Relaxed point defects in Sc2CoFe3 (P-43m)

Each is one defect in a periodic cell, named by the atoms that it adds and removes. Nearby atoms may have rearranged, and its site needn't be the most stable one. Unless it was free, the lattice is the bulk crystal's, which may come from another functional.

One Sc vacancy (Co8Fe24Sc15, net moment 55.6 μB), relaxed in r2SCAN:
47
Lattice="-7.0223 -7.0223 0 0 7.0223 7.0223 -7.0223 0 -7.0223" pbc="T T T"
Fe -9.645 -2.634 -6.152
Co -13.19 -6.13 -6.13
Fe -11.439 -4.365 -6.135
Co -7.898 -0.873 -6.149
Fe -11.439 -6.135 -4.365
Fe -13.178 -4.395 -4.395
Fe -7.884 -2.625 -4.397
Fe -9.645 -0.87 -4.389
Sc -10.507 -3.511 -3.511
Sc -7.022 -0.02 -3.511
Fe -11.439 -0.887 -2.658
Fe -9.628 0.887 -2.658
Fe -9.645 -6.152 -2.634
Fe -7.884 -4.397 -2.625
Fe -13.178 -2.628 -2.628
Fe -6.16 -2.625 -2.625
Fe -4.4 -0.87 -2.634
Fe -7.889 2.628 -2.628
Sc -5.268 1.748 -1.748
Sc -8.873 -1.62 -1.62
Co -7.898 -6.149 -0.873
Fe -9.645 -4.389 -0.87
Fe -11.439 -2.658 -0.887
Fe -4.4 -2.634 -0.87
Co -13.19 -0.892 -0.892
Co -6.147 -0.873 -0.873
Co -7.877 0.892 -0.892
Fe -9.628 2.658 -0.887
Sc -7.022 -3.511 -0.02
Sc -3.511 0 0
Sc -7.022 3.511 0.02
Fe -9.628 -2.658 0.887
Co -7.877 -0.892 0.892
Co -6.147 0.873 0.873
Fe -4.4 2.634 0.87
Sc -8.873 1.62 1.62
Sc -5.172 5.402 1.62
Sc -5.268 -1.748 1.748
Sc -1.754 1.748 1.748
Fe -7.889 -2.628 2.628
Fe -4.4 0.87 2.634
Fe -6.16 2.625 2.625
Fe -9.628 -0.887 2.658
Sc -7.022 0.02 3.511
Sc -3.538 3.511 3.511
Sc -1.754 5.274 5.274
Sc -5.172 1.62 5.402

One Fe vacancy (Co8Fe23Sc16, net moment 52.3 μB), relaxed in r2SCAN:
47
Lattice="-7.0223 -7.0223 0 0 7.0223 7.0223 -7.0223 0 -7.0223" pbc="T T T"
Co -13.158 -6.135 -6.151
Fe -11.438 -4.416 -6.167
Co -7.893 -0.871 -6.14
Fe -11.411 -6.154 -4.39
Fe -13.176 -4.389 -4.39
Fe -7.891 -2.614 -4.432
Fe -9.636 -0.869 -4.432
Sc -10.554 -3.531 -3.495
Sc -7.028 -0.006 -3.522
Fe -9.649 -6.156 -2.62
Fe -7.901 -4.396 -2.637
Fe -13.179 -2.627 -2.62
Fe -6.159 -2.629 -2.638
Fe -11.419 -0.879 -2.637
Fe -4.39 -0.877 -2.614
Fe -9.651 0.863 -2.638
Fe -7.9 2.633 -2.614
Sc -8.776 -1.754 -1.762
Sc -5.287 1.735 -1.74
Co -7.891 -6.145 -0.87
Fe -9.652 -4.398 -0.871
Fe -11.42 -2.63 -0.871
Fe -4.414 -2.633 -0.863
Co -13.168 -0.869 -0.87
Co -6.15 -0.879 -0.867
Co -7.902 0.872 -0.867
Fe -9.655 2.609 -0.863
Sc -7.026 -3.502 -0.001
Sc -10.524 -0.004 -0.001
Sc -3.515 0.015 -0.007
Sc -7.007 3.508 -0.007
Fe -9.648 -2.626 0.869
Co -7.899 -0.877 0.875
Co -6.15 0.872 0.875
Fe -4.395 2.627 0.866
Sc -1.746 1.746 1.74
Sc -5.276 5.276 1.74
Sc -5.318 -1.726 1.765
Sc -8.748 1.704 1.765
Fe -7.896 -2.623 2.636
Fe -9.646 -0.874 2.636
Fe -4.393 0.863 2.614
Fe -6.159 2.629 2.614
Sc -7.02 0.003 3.529
Sc -3.503 3.519 3.52
Sc -5.268 1.754 5.278
Sc -1.726 5.296 5.278

One Co vacancy (Co7Fe24Sc16, net moment 52.8 μB), relaxed in r2SCAN:
47
Lattice="-7.0223 -7.0223 0 0 7.0223 7.0223 -7.0223 0 -7.0223" pbc="T T T"
Co -7.883 -0.861 -6.169
Fe -11.374 -4.352 -6.123
Fe -9.653 -2.631 -6.148
Fe -11.374 -6.123 -4.352
Fe -13.145 -4.352 -4.352
Fe -7.885 -2.619 -4.4
Fe -9.641 -0.862 -4.4
Sc -10.531 -3.508 -3.508
Sc -7.038 -0.016 -3.491
Fe -9.653 -6.148 -2.631
Fe -7.885 -4.4 -2.619
Fe -13.17 -2.631 -2.631
Fe -6.157 -2.63 -2.63
Fe -11.422 -0.862 -2.619
Fe -4.407 -0.87 -2.633
Fe -9.652 0.865 -2.63
Fe -7.892 2.616 -2.633
Sc -8.77 -1.748 -1.748
Sc -5.281 1.741 -1.742
Co -7.883 -6.169 -0.861
Fe -9.641 -4.4 -0.862
Fe -11.422 -2.619 -0.862
Fe -4.407 -2.633 -0.87
Co -13.191 -0.861 -0.861
Co -6.153 -0.877 -0.877
Co -7.899 0.869 -0.877
Fe -9.656 2.616 -0.87
Sc -7.038 -3.491 -0.016
Sc -10.513 -0.016 -0.016
Sc -3.514 0.003 0.003
Sc -7.019 3.508 0.003
Fe -9.652 -2.63 0.865
Co -7.899 -0.877 0.869
Co -6.149 0.873 0.873
Fe -4.396 2.626 0.87
Sc -5.281 -1.742 1.741
Sc -8.764 1.741 1.741
Sc -1.754 1.743 1.743
Sc -5.279 5.268 1.743
Fe -7.892 -2.633 2.616
Fe -9.656 -0.87 2.616
Fe -4.396 0.87 2.626
Fe -6.152 2.626 2.626
Sc -7.019 0.003 3.508
Sc -3.517 3.506 3.506
Sc -5.279 1.743 5.268
Sc -1.744 5.278 5.278
